Relaxed structures from a DFT study of the aqueous cleavage of the Si-N bond of Si(NH2)3-NHSiF3 (a cluster model of silicon nitride) by HF with H3O⁺; 3 further explicit waters, its parts already together

They can include metastable forms and fragments. Learned potentials proposed many of the starting structures.

The reactants' complex (4 F, 17 H, 4 N, 4 O and 2 Si atoms, charge +1, singlet), relaxed in B3LYP-D4 in a continuum of water:
31
pbc="F F F"
N -2.93 1.247 0.119
Si -1.266 1.499 0.156
N -0.819 3.118 0.22
N -0.762 0.607 1.678
N -0.374 0.711 -1.092
Si -0.92 -0.311 -2.287
F 0.206 -0.6 -3.37
F -2.184 0.244 -3.081
F -1.4 -1.748 -1.772
F 1.93 0.241 1.843
O 2.471 0.863 -0.661
O 2.37 -1.792 -1.276
O 1.56 -2.034 1.162
O -1.08 -2.244 1.14
H -3.382 0.416 0.493
H -3.551 1.796 -0.47
H 0.025 3.469 -0.226
H -1.203 3.771 0.9
H 0.281 0.587 1.803
H -1.166 1.013 2.53
H 0.655 0.843 -1.06
H 2.385 0.752 0.32
H -1.048 -0.391 1.642
H 3.129 1.558 -0.808
H 1.74 -1.031 1.511
H 2.557 -0.823 -1.215
H 3.222 -2.215 -1.467
H 0.564 -2.172 1.151
H 1.878 -2.04 0.191
H -1.476 -2.942 1.686
H -1.413 -2.389 0.239

The products' complex (4 F, 17 H, 4 N, 4 O and 2 Si atoms, charge +1, singlet), relaxed in B3LYP-D4 in a continuum of water:
31
pbc="F F F"
N -0.286 1.96 1.513
Si -0.449 1.492 -0.366
N 1.434 0.927 -0.325
N -0.495 1.091 -2.284
N -0.027 -3.412 -0.313
Si -0.163 -2.736 -1.815
F 0.919 -1.602 -2.123
F 0.052 -3.866 -2.922
F -1.554 -2.06 -2.217
F 0.165 3.03 -0.764
O 0.158 -1.558 2.064
O -2.086 1.994 -0.408
O -0.848 -0.144 0.02
O 1.873 0.439 2.866
H -0.197 2.972 1.637
H 0.499 1.524 2.03
H 1.894 0.99 -1.238
H 1.548 -0.04 -0.005
H 0.232 0.463 -2.639
H -0.442 1.948 -2.843
H -2.215 2.926 -0.625
H -0.539 -1.733 2.715
H -0.27 -0.995 1.365
H 1.998 1.511 0.299
H 0.03 -2.881 0.561
H -0.108 -4.418 -0.175
H 1.312 -0.354 2.687
H 1.891 0.523 3.831
H -1.799 -0.319 -0.014
H -1.389 0.648 -2.515
H -1.14 1.681 2.004

An intermediate (4 F, 17 H, 4 N, 4 O and 2 Si atoms, charge +1, singlet), relaxed in B3LYP-D4 in a continuum of water:
31
pbc="F F F"
N -0.561 -0.375 2.176
Si -0.635 0.827 0.631
N -0.484 2.093 -0.852
N 1.281 1.168 0.98
N -2.394 0.567 0.349
Si -2.962 -0.653 -0.618
F -4.57 -0.64 -0.609
F -2.611 -2.159 -0.196
F -2.616 -0.588 -2.182
F -0.928 2.12 1.684
O 1.344 -0.202 -2.623
O -0.277 -0.457 -0.467
O 1.35 -2.28 0.832
O 3.087 -0.702 -0.566
H 1.353 -3.219 0.597
H -1.473 -0.815 2.327
H 0.438 2.143 -1.297
H -0.723 3.046 -0.559
H 1.53 1.049 1.966
H 1.547 2.134 0.762
H 0.21 -1.223 -0.093
H 2.627 -0.567 -1.43
H 1.159 -0.914 -3.254
H -1.142 1.847 -1.596
H -3.072 1.178 0.8
H 0.653 -0.29 -1.918
H 0.119 -1.14 2.058
H 4.035 -0.743 -0.761
H 2.121 -1.878 0.365
H 1.923 0.561 0.445
H -0.329 0.11 3.049

An intermediate (4 F, 17 H, 4 N, 4 O and 2 Si atoms, charge +1, singlet), relaxed in B3LYP-D4 in a continuum of water:
31
pbc="F F F"
N -1.314 -0.022 2.524
Si -0.256 -0.193 0.872
N -0.308 -2.025 1.044
N 1.034 0.666 1.601
N -1.577 0.499 -0.019
Si -1.655 0.886 -1.648
F -1.594 -0.338 -2.663
F -0.553 1.907 -2.174
F -3.055 1.593 -1.93
F -1.316 -3.313 -0.924
O 0.673 -2.412 -2.15
O 0.685 -0.392 -0.675
O 2.507 1.263 -1.37
O 1.387 3.199 0.2
H -1.495 0.962 2.757
H -0.844 -0.423 3.345
H 0.647 -2.405 1.07
H -0.765 -2.369 1.895
H 1.986 0.502 1.277
H 1.035 0.868 2.599
H 0.703 -1.237 -1.312
H -0.159 -2.862 -1.773
H 0.45 -2.148 -3.055
H -0.795 -2.546 0.213
H -2.418 0.769 0.496
H 2.447 1.45 -2.32
H 1.433 0.257 -0.958
H 1.976 3.784 0.701
H 2.208 2.09 -0.915
H 1.167 2.464 0.817
H -2.235 -0.475 2.473

An intermediate (4 F, 17 H, 4 N, 4 O and 2 Si atoms, charge +1, singlet), relaxed in B3LYP-D4 in a continuum of water:
31
pbc="F F F"
N -0.854 0.82 2.084
Si 0.197 -0.108 0.706
N 1.185 -0.971 -0.774
N 0.943 1.392 0.275
N 0.948 -1.153 1.907
Si 2.501 -1.15 2.494
F 3.549 -0.862 1.327
F 2.895 -2.533 3.174
F 2.832 -0.051 3.603
F -0.059 0.252 -3.37
O -1.584 -1.776 -2.305
O -1.249 -0.641 0.108
O -0.633 2.112 -2.006
O -2.943 1.413 -0.787
H -1.472 0.172 2.582
H -1.464 1.547 1.692
H 0.925 -0.6 -1.698
H 2.202 -0.874 -0.699
H 0.907 2.188 0.91
H 1.828 1.402 -0.229
H -1.306 -1.153 -0.742
H -1.168 -2.634 -2.478
H -1.078 -1.132 -2.844
H 1 -1.979 -0.804
H -2.504 0.618 -0.411
H -1.555 1.951 -1.665
H 0.28 -1.684 2.474
H -0.327 1.103 -2.78
H -0.061 1.989 -1.201
H -3.663 1.07 -1.339
H -0.272 1.272 2.797

An intermediate (4 F, 17 H, 4 N, 4 O and 2 Si atoms, charge +1, singlet), relaxed in B3LYP-D4 in a continuum of water:
31
pbc="F F F"
N 1.603 2.022 0.116
Si 0.234 0.974 1.006
N 1.483 -0.372 1.195
N -1.035 -0.092 1.987
N -0.664 0.877 -0.477
Si -2.242 0.658 -0.975
F -2.774 1.878 -1.847
F -3.244 0.501 0.247
F -2.457 -0.606 -1.917
F 2.033 -1.431 -1.095
O 1.56 0.707 -2.471
O 0.187 2.181 2.128
O -0.149 -2.744 -1.597
O -1.573 -2.519 0.702
H 2.453 2.146 0.677
H 1.883 1.641 -0.807
H 1.194 -1.153 1.794
H 1.734 -0.816 0.235
H -0.697 -0.307 2.933
H -1.249 -1.014 1.531
H -0.415 2.123 2.884
H 1.825 -0.165 -2.067
H 2.21 0.9 -3.162
H 2.369 -0.034 1.592
H -0.072 1.056 -1.302
H -1.081 -2.616 -0.156
H 0.699 -2.243 -1.434
H -2.505 -2.669 0.484
H -0.621 -2.227 -2.267
H -1.936 0.378 2.126
H 1.248 2.968 -0.064

An intermediate (4 F, 17 H, 4 N, 4 O and 2 Si atoms, charge +1, singlet), relaxed in B3LYP-D4 in a continuum of water:
31
pbc="F F F"
N -1.579 1.813 -0.425
Si -1.255 -0.059 0.059
N -0.483 0.35 1.618
N -0.886 -1.972 0.273
N 0.581 0.123 -0.824
Si 0.636 -0.213 -2.516
F -0.199 0.81 -3.385
F 2.136 -0.042 -3.02
F 0.266 -1.71 -2.863
F -1.751 -0.453 -1.549
O 1.226 2.874 -0.418
O -2.818 -0.245 0.711
O 1.137 -1.537 2.775
O 2.525 -1.487 0.439
H -2.053 1.912 -1.328
H -2.201 2.226 0.275
H 0.512 -0.834 2.404
H -1.174 0.599 2.328
H -1.232 -2.272 1.188
H -1.383 -2.532 -0.425
H -3.492 -0.543 0.084
H 1.723 3.308 -1.129
H 1.699 3.101 0.398
H 0.185 1.122 1.584
H 0.934 1.093 -0.656
H 1.289 -0.483 -0.332
H 2.121 -1.594 1.339
H 2.603 -2.384 0.082
H 1.577 -1.12 3.531
H 0.097 -2.261 0.238
H -0.74 2.409 -0.456

An intermediate (4 F, 17 H, 4 N, 4 O and 2 Si atoms, charge +1, singlet), relaxed in B3LYP-D4 in a continuum of water:
31
pbc="F F F"
N -1.587 1.617 -0.421
Si -1.352 -0.243 0.063
N -0.528 0.307 1.682
N -0.867 -2.071 0.47
N 0.405 -0.13 -0.903
Si 0.404 -0.537 -2.584
F -0.488 0.434 -3.451
F 1.881 -0.373 -3.138
F 0.014 -2.044 -2.847
F -1.974 -0.728 -1.439
O 1.335 2.386 -0.167
O -2.837 -0.335 0.867
O 2.152 0.795 1.666
O 2.082 -1.599 0.767
H -1.962 1.72 -1.37
H -2.272 2.061 0.199
H 0.53 0.5 1.694
H -0.691 -0.387 2.419
H -1.391 -2.405 1.286
H -1.11 -2.708 -0.297
H -3.59 -0.604 0.321
H 2.047 2.752 -0.712
H 1.781 1.882 0.606
H -0.968 1.162 2.038
H 0.81 0.84 -0.778
H 1.114 -0.733 -0.401
H 2.266 -0.694 1.214
H 2.917 -1.899 0.381
H 2.476 1.063 2.537
H 0.134 -2.22 0.676
H -0.729 2.19 -0.377
